Relaxed structures from a DFT study of interstitial H near the interface of HfO2/SiO2 on Si(110)

They can include metastable forms and reference structures, such as a clean host or a free molecule. Learned potentials proposed many of the starting structures, and made any amorphous part.

A periodic cell (H9Hf68O260Si244, charge -1), relaxed in HSE06:
581
Lattice="10.8885 11.549 0 -10.8885 11.549 0 -0.6497 0.8591 35.8661" pbc="T T T"
Si 2.389 5.866 0.178
Si 2.401 17.407 0.183
Si -2.872 6.011 0.292
Si 1.169 7.923 0.346
Si -4.184 7.983 0.276
Si 6.718 7.971 0.262
Si -8.309 9.848 0.253
Si 2.539 9.87 0.26
Si 7.901 10.041 0.298
Si -2.999 10.051 0.344
Si -2.86 17.546 0.33
Si 1.175 19.461 0.313
Si -4.124 15.524 0.388
Si 6.775 15.51 0.353
Si 1.104 3.951 0.541
Si -9.635 11.76 0.543
Si -4.402 11.949 0.517
Si 6.505 11.936 0.507
Si -2.786 13.606 0.536
Si 8.127 13.591 0.474
Si -8.306 13.694 0.451
Si 2.581 13.692 0.492
Si 1.226 11.781 0.574
Si 1.108 15.499 0.556
Si 3.921 5.97 2.085
Si 3.931 17.511 2.089
Si -5.585 7.91 2.199
Si 5.308 7.91 2.183
Si -7.002 9.799 2.245
Si 3.894 9.805 2.225
Si -1.553 21.415 2.24
Si -1.553 5.983 2.282
Si -0.174 7.923 2.303
Si -1.569 9.86 2.275
Si -5.55 15.619 2.291
Si 5.363 15.617 2.278
Si -1.547 17.538 2.311
Si -0.164 19.475 2.281
Si -0.096 0.169 2.445
Si -1.44 2.09 2.393
Si -0.197 4.057 2.447
Si -5.717 11.761 2.398
Si 5.193 11.759 2.395
Si -6.973 13.729 2.375
Si -1.452 13.653 2.435
Si 3.94 13.729 2.387
Si -0.129 11.723 2.463
Si -0.196 15.611 2.461
Si 2.587 5.992 4.114
Si 2.593 17.537 4.116
Si -2.881 5.998 4.215
Si -4.271 7.895 4.171
Si 1.188 7.898 4.219
Si 6.618 7.901 4.16
Si -8.321 9.797 4.213
Si -2.9 9.814 4.215
Si 2.571 9.799 4.199
Si 8.001 9.814 4.189
Si -4.255 11.74 4.239
Si 6.646 11.737 4.237
Si 7.994 13.667 4.239
Si -4.235 15.625 4.236
Si 6.666 15.619 4.229
Si -2.887 17.55 4.229
Si 1.19 19.444 4.207
Si 1.204 4.092 4.306
Si -9.642 11.735 4.313
Si 1.248 11.736 4.31
Si -8.352 13.709 4.269
Si -2.91 13.673 4.266
Si 2.545 13.708 4.272
Si 1.21 15.639 4.313
Si -1.529 5.991 6.141
Si 3.912 5.983 6.091
Si -5.61 7.891 6.103
Si 5.279 7.896 6.093
Si -6.952 9.815 6.135
Si -1.533 9.814 6.145
Si 3.935 9.818 6.127
Si -5.612 11.751 6.147
Si 5.282 11.75 6.141
Si -5.608 15.615 6.14
Si 5.288 15.611 6.133
Si -1.53 17.538 6.148
Si 3.915 17.527 6.094
Si -0.15 19.443 6.145
Si -1.531 21.36 6.13
Si -1.522 2.131 6.168
Si -0.167 4.07 6.218
Si -0.151 7.898 6.156
Si -0.169 11.744 6.163
Si 10.717 11.743 6.161
Si -6.958 13.688 6.154
Si -1.524 13.68 6.181
Si 3.936 13.686 6.158
Si -0.167 15.617 6.222
Si -2.902 5.986 8.043
Si -4.28 7.891 8.033
Si 6.607 7.891 8.025
Si -9.664 11.745 8.027
Si 1.224 11.746 8.03
Si -2.903 17.534 8.046
Si 1.208 4.054 8.136
Si 2.576 5.969 8.062
Si 1.227 7.908 8.064
Si -8.307 9.825 8.067
Si -2.916 9.811 8.063
Si 2.582 9.827 8.063
Si 7.973 9.809 8.051
Si -4.259 11.755 8.064
Si 6.632 11.754 8.058
Si -8.318 13.683 8.069
Si -2.891 13.681 8.107
Si 2.573 13.682 8.074
Si 8 13.681 8.097
Si -4.254 15.603 8.063
Si 1.208 15.6 8.14
Si 6.636 15.602 8.06
Si 2.578 17.514 8.063
Si 1.229 19.453 8.054
Si -1.475 6 9.902
Si 5.244 7.889 9.945
Si -0.194 11.73 9.867
Si -1.476 17.547 9.904
Si -0.193 23.278 9.863
Si -1.485 2.125 10.008
Si 3.911 5.934 10.027
Si -5.645 7.887 9.954
Si -0.139 7.921 9.97
Si -6.982 9.827 10.031
Si -1.539 9.818 9.973
Si 3.907 9.829 10.028
Si -5.626 11.754 9.974
Si 5.266 11.754 9.969
Si -6.999 13.687 10.016
Si -1.487 13.672 10.014
Si 3.89 13.687 10.022
Si -5.586 15.579 10.001
Si 5.304 15.579 10.001
Si 3.911 17.481 10.029
Si -0.139 19.468 9.958
Si -1.538 21.366 9.961
Si -0.163 4.074 10.066
Si -0.164 15.621 10.069
Si -9.769 11.731 11.746
Si -2.803 6.001 11.79
Si -4.19 7.879 11.779
Si 6.7 7.882 11.768
Si 1.116 11.731 11.752
Si -4.226 11.769 11.848
Si 6.669 11.769 11.839
Si -8.525 13.717 11.84
Si 2.363 13.717 11.849
Si -4.036 15.572 11.795
Si 6.853 15.575 11.796
Si -2.807 17.549 11.788
Si 1.24 7.867 11.879
Si -2.861 9.825 11.932
Si 8.034 9.825 11.925
Si 1.239 19.415 11.866
Si 2.541 5.94 11.981
Si -8.372 9.842 11.967
Si 2.515 9.844 11.964
Si -2.788 13.605 11.975
Si 8.102 13.609 11.97
Si 2.539 17.487 11.982
Si 1.026 4.069 12.121
Si 1.024 15.617 12.123
Si -5.52 15.65 13.517
Si 5.371 15.653 13.52
Si -5.742 11.982 13.601
Si 5.153 11.985 13.589
Si -7.056 13.892 13.583
Si 3.837 13.894 13.59
Si -5.507 8.003 13.68
Si 5.38 8.011 13.666
Si -6.794 9.918 13.743
Si 4.095 9.926 13.735
Si -0.143 11.705 13.698
Si -0.138 23.269 13.691
Si -1.611 5.992 13.793
Si 4.071 6.006 13.789
Si -0.082 7.781 13.787
Si -1.409 9.681 13.834
Si -1.618 17.54 13.79
Si 4.067 17.554 13.793
Si -0.086 19.324 13.769
Si -1.399 21.239 13.829
Si -1.68 1.898 14.104
Si -0.456 3.987 14.139
Si -1.677 13.44 14.106
Si -0.459 15.535 14.139
O 1.217 11.85 14.668
O -9.665 11.892 14.659
H -5.022 12.239 14.849
H 5.879 12.235 14.834
H -2.603 6.199 14.884
O 6.355 8.347 14.94
H -2.606 17.754 14.882
O -4.541 8.321 14.968
O -7.604 14.335 15.104
O 3.297 14.332 15.116
O 0.814 7.8 15.194
O -5.263 15.503 15.182
O 5.633 15.508 15.185
O 0.831 19.321 15.164
O 3.508 5.475 15.275
O -2.146 9.314 15.268
O 3.509 17.021 15.28
O -2.147 20.892 15.26
O -7.04 9.694 15.366
O 3.863 9.715 15.36
O -2.645 13.014 15.394
O 8.242 13.028 15.397
O 0.228 4.223 15.646
O 0.225 15.772 15.645
Si -6.786 15.579 15.831
Si 4.112 15.58 15.84
Si -3.619 9.218 15.938
Si 7.267 9.239 15.924
O -4.038 10.782 16.095
O 6.846 10.801 16.101
Si -9.642 11.526 16.221
Si 1.242 11.53 16.24
O 0.436 21.681 16.307
O 0.421 10.146 16.386
Si 0.914 20.156 16.535
Si 0.916 8.618 16.576
Si -3.267 12.119 16.625
Si 7.619 12.137 16.631
Si -7.46 9.893 16.892
Si 3.443 9.911 16.887
O -8.204 11.334 16.913
O 2.69 11.346 16.914
O -10.406 12.654 17.021
O 0.51 12.7 17.009
Si -0.153 4.484 17.186
O 2.42 8.677 17.166
Si -0.16 16.043 17.182
O 2.399 20.212 17.172
O -1.508 5.365 17.35
O 7.177 8.499 17.335
O -1.52 16.916 17.33
O -3.698 8.494 17.361
O -6.853 15.457 17.414
O 4.053 15.468 17.424
O -4.353 12.949 17.516
O 6.545 12.972 17.536
O -2.096 11.634 17.632
O 8.786 11.647 17.638
O -0.082 19.592 17.644
O -0.036 8.022 17.705
O -0.481 3.14 18.01
O 1.029 5.242 17.986
O -0.486 14.708 18.021
O 1.02 16.811 17.976
O -6.385 9.904 18.097
O 4.521 9.931 18.091
Si 0.463 1.905 18.398
Si 0.476 13.484 18.397
O -3.863 17.446 18.599
Si -2.241 5.744 18.718
O -3.829 5.885 18.661
Si -2.278 17.303 18.682
O -8.964 13.831 18.994
O 1.925 13.889 19.005
Si -4.374 13.344 19.098
Si 6.523 13.355 19.122
O -1.919 18.876 19.128
O -1.895 7.32 19.167
Hf -4.014 7.939 19.201
Hf -4.054 19.484 19.169
Si -0.425 19.551 19.199
Si -0.399 7.996 19.259
O -3.599 14.719 19.313
Hf -7.243 15.244 19.335
O 7.321 14.712 19.362
Hf 3.661 15.286 19.351
Hf -1.756 11.13 19.496
Hf 9.094 11.123 19.501
O -0.125 1.007 19.645
Si 1.232 5.515 19.593
Si 4.224 9.496 19.649
O -0.101 12.562 19.629
Si 1.229 17.099 19.58
O -6.091 7.914 19.685
O 4.763 7.92 19.65
Si -6.648 9.486 19.665
O -5.883 13.589 19.733
O 2.817 5.548 19.804
O 5.018 13.62 19.753
O 2.814 17.111 19.797
O -3.15 9.621 19.899
O 7.695 9.627 19.861
O 0.59 18.557 19.946
O 0.579 6.954 20
O -0.498 9.44 19.976
O -3.613 12.166 19.958
O 7.255 12.159 19.986
O -0.533 20.977 19.955
O -1.876 4.967 20.087
O 2.733 9.816 20.112
O -1.933 16.55 20.07
O -8.137 9.794 20.151
O 0.577 4.323 20.456
O 0.529 15.971 20.483
O -5.887 16.325 20.474
O 5.029 16.36 20.507
Hf -3.883 4.555 20.742
O -5.626 10.145 20.719
O 5.231 10.132 20.739
Hf -3.917 16.097 20.704
O -4.156 6.736 21.034
O -4.205 18.266 20.978
Hf -9.289 12.996 21.068
Hf 1.617 13.018 21.066
O -7.896 14.476 21.113
O 3.004 14.513 21.124
Hf 4.465 6.638 21.404
O -1.844 11.315 21.525
O 9.022 11.253 21.537
Hf 4.538 18.216 21.459
Hf -3.957 10.784 21.616
Hf 6.903 10.754 21.629
O -7.731 12.021 21.809
O 3.182 12.039 21.769
Hf -0.784 4.554 21.924
Hf -0.818 16.361 21.934
O 3.059 7.959 21.991
O -10.175 11.181 21.993
O 0.727 11.214 21.975
Hf -6.305 13.643 21.982
Hf 4.593 13.658 21.979
O -4.514 14.607 22.038
O -1.323 7.531 22.141
Hf 2.483 10.003 22.128
O 6.392 14.626 22.087
O -1.353 18.875 22.088
O 3.132 19.529 22.057
Hf -8.402 9.993 22.16
Hf -0.912 20.911 22.211
Hf -0.877 9.498 22.274
O -2.763 5.039 22.496
O -2.882 16.58 22.525
O -3.085 20.696 22.525
O -3.092 9.253 22.647
O -5.245 11.999 22.632
O 5.664 12.03 22.641
O -1.483 2.804 22.717
O -1.41 14.552 22.722
O 0.98 2.159 22.807
O 3.373 5.558 22.754
Hf -3.106 7.124 22.836
O 1.036 13.708 22.819
O 3.446 17.137 22.804
Hf -3.209 18.652 22.817
O 0.942 20.295 22.913
O 0.48 5.529 22.962
O 0.96 8.81 22.97
O 0.585 17.103 23.002
O -5.244 7.396 23.131
O 5.575 7.358 23.076
Hf 10.13 12.367 23.247
Hf -0.76 12.507 23.238
Hf 1.754 6.967 23.422
Hf 1.819 18.527 23.477
O 3.781 10.027 23.719
O -7.138 14.433 23.704
O 3.781 14.446 23.721
Hf -3.315 14.531 23.733
O -7.112 10.012 23.786
O -2.673 12.608 23.804
Hf 7.559 14.386 23.802
O -1.077 10.585 23.917
O 8.226 12.451 23.92
O -1.118 21.959 23.866
O -4.912 16.236 24.45
O 6.011 16.177 24.475
Hf -6.881 16.411 24.513
Hf 4.05 16.381 24.539
Hf -5.994 8.493 24.643
Hf 4.862 8.505 24.622
O 6.298 10.103 24.552
Hf 4.951 11.642 24.593
Hf -5.929 11.699 24.591
O -4.622 10.136 24.653
Hf -8.99 13.839 24.726
Hf 1.915 13.863 24.733
O -2.556 6.605 24.756
O 3.304 7.068 24.786
O -4.831 13.428 24.807
O -2.541 18.327 24.757
O 6.06 13.374 24.872
O 3.363 18.643 24.866
O -10.682 12.646 25.004
O 0.169 12.789 25.013
O 2.084 4.267 25.237
O 3.111 12.328 25.236
O 0.673 6.78 25.342
O -7.761 12.344 25.261
O 2.124 15.844 25.266
Hf -2.641 10.525 25.403
Hf 8.282 10.515 25.44
O 0.706 18.38 25.373
O -2.937 15.107 25.644
O -2.915 3.445 25.677
O -1.313 9.115 25.889
O -4.987 7.053 26.015
Hf -3.736 17.037 26.02
O -5.043 18.628 25.96
Hf -3.735 5.355 26.064
Hf -1.113 7.263 26.103
Hf -1.065 18.925 26.137
O -1.108 20.814 26.066
O -1.995 12.023 26.433
O 4.422 9.216 26.48
O 8.895 12.013 26.502
O 3.882 5.418 26.628
O -6.36 9.206 26.607
O -5.663 11.805 26.649
O 5.206 11.77 26.631
Hf -4.442 13.942 26.734
O 3.959 16.927 26.662
Hf 1.764 5.669 26.773
Hf 6.46 13.74 26.822
Hf 1.789 17.235 26.802
O -9.301 13.617 26.878
O 1.615 13.619 26.878
O 7.332 9.788 27.02
Hf -0.113 12.109 27.034
O -3.532 9.904 27.111
Hf -10.983 12.058 27.076
O -6.47 14.14 27.213
O -2.309 6.102 27.338
O 1.682 10.847 27.345
O 4.45 14.049 27.294
O -2.286 17.72 27.325
Hf 4.415 7.408 27.403
O -9.116 10.843 27.363
Hf 3.227 12.323 27.412
Hf -7.634 12.385 27.422
O -4.649 15.864 27.401
Hf -6.386 7.316 27.472
O 6.302 15.681 27.488
O 0.141 4.724 27.579
O 2.383 7.535 27.588
O 0.167 16.265 27.565
O 2.485 19.073 27.613
Hf -5.19 10.219 27.934
O -0.202 7.49 27.99
O -0.102 18.996 27.997
Hf 5.82 10.317 28.075
Hf 1.103 9.055 28.267
Hf 1.168 20.599 28.268
Hf 4.423 15.723 28.44
Hf -6.481 15.795 28.416
O -0.409 1.769 28.492
O 2.457 4.572 28.463
O -0.523 10.476 28.469
O 6.806 12.639 28.461
O -4.031 13.246 28.501
O -0.434 13.349 28.458
O 2.481 16.119 28.466
O -0.395 22.043 28.579
Hf 1.032 3.078 28.694
Hf 1.051 14.618 28.686
O 5.219 8.529 28.862
Hf -1.105 5.755 29.013
O -5.55 8.509 28.961
O 4.155 11.43 29.024
O -6.589 11.475 29.031
Hf -1.101 17.251 28.978
O 4.975 17.599 29.032
O -5.981 17.658 28.995
O -8.259 13.413 29.268
O 2.602 13.418 29.282
O -2.847 11.344 29.659
O -2.618 16.202 29.728
O -2.689 4.852 29.79
H 6.509 10.418 29.775
Si -1.389 10.682 29.831
Si 7.295 12.585 30.018
Si -3.558 12.765 29.952
Si -1.084 22.248 30.043
O 0.156 4.37 30.129
O 1.73 8.97 30.074
O 8.475 11.524 30.127
O 0.203 15.894 30.131
O 1.828 20.526 30.061
O -6.205 14.901 30.32
O 4.674 14.859 30.335
O -1.712 9.233 30.367
O 8.09 13.94 30.4
O -1.399 20.779 30.536
Hf 5.393 7.326 30.557
Hf -6.766 12.747 30.589
Hf 4.081 12.676 30.589
O -2.524 13.781 30.634
O -1.133 18.305 30.647
O -1.106 6.827 30.69
Hf -5.518 7.235 30.653
O -0.475 11.529 30.858
O -4.844 12.53 30.891
O -3.608 19.218 30.87
Si -2.811 3.85 31.038
O 5.995 12.515 30.973
O -0.002 22.98 31.005
O -3.661 7.57 31.085
Si -2.697 15.33 31.073
Si -2.104 7.954 31.238
Si -2.062 19.489 31.207
O -6.859 8.425 31.434
O 3.995 8.422 31.375
Si 2.406 8.501 31.485
Si 2.436 20.099 31.511
O 0.478 2.375 31.66
Si 0.008 3.93 31.698
O 0.428 13.887 31.69
Si 0.066 15.472 31.705
Si 5.147 15.635 31.728
Si -5.67 15.674 31.699
O -5.976 17.228 31.663
O 4.744 17.173 31.7
O 1.806 7.056 31.91
O -4.08 15.477 31.881
O 6.744 15.573 31.931
O 1.8 18.676 31.951
O -1.551 4.049 32.077
O 3.262 11.801 32.143
Si -0.233 12.465 32.134
O -1.482 15.672 32.114
O -7.486 11.834 32.176
Si -10.916 12.482 32.214
O -8.873 9.622 32.638
O 1.13 16.251 32.639
O 1.033 4.708 32.672
O 1.99 9.516 32.662
O -1.906 8.397 32.786
O 4.393 14.698 32.839
O -6.449 14.759 32.822
O -2.005 19.775 32.804
O 9.402 12.629 32.907
O -1.617 12.672 32.942
Si 2.258 11.031 33.138
O 0.829 11.772 33.117
Si 1.271 6.236 33.177
Si -8.492 11.087 33.192
Si 1.307 17.777 33.18
O -9.842 11.971 33.299
O -0.178 6.694 33.694
O -0.162 18.174 33.691
Si -1.319 7.732 34.107
Si -1.317 19.195 34.112
Si -6.52 14.67 34.443
O 2.26 6.427 34.474
Si -1.929 12.713 34.514
Si 8.967 12.678 34.461
Si 4.34 14.633 34.458
O 2.285 17.968 34.484
O -8.024 10.882 34.749
O 2.723 10.94 34.705
O 8.14 11.326 34.831
O -2.473 6.92 34.895
H 5.167 8.775 34.94
O -2.718 11.349 34.914
O 8.148 14.026 34.869
O -2.741 14.054 34.946
O -8.062 14.664 34.929
H -5.736 8.802 34.955
O -0.654 8.871 35.045
O -5.845 13.295 34.997
O 5.023 13.263 35.008
O 2.803 14.635 34.955
O -5.764 16.006 34.982
O 5.104 15.975 34.977
O -2.418 18.388 34.974
O -0.634 20.378 34.992
O -0.514 12.81 35.249
O -0.567 1.204 35.295
H -0.498 4.646 35.274
H -0.483 16.17 35.286
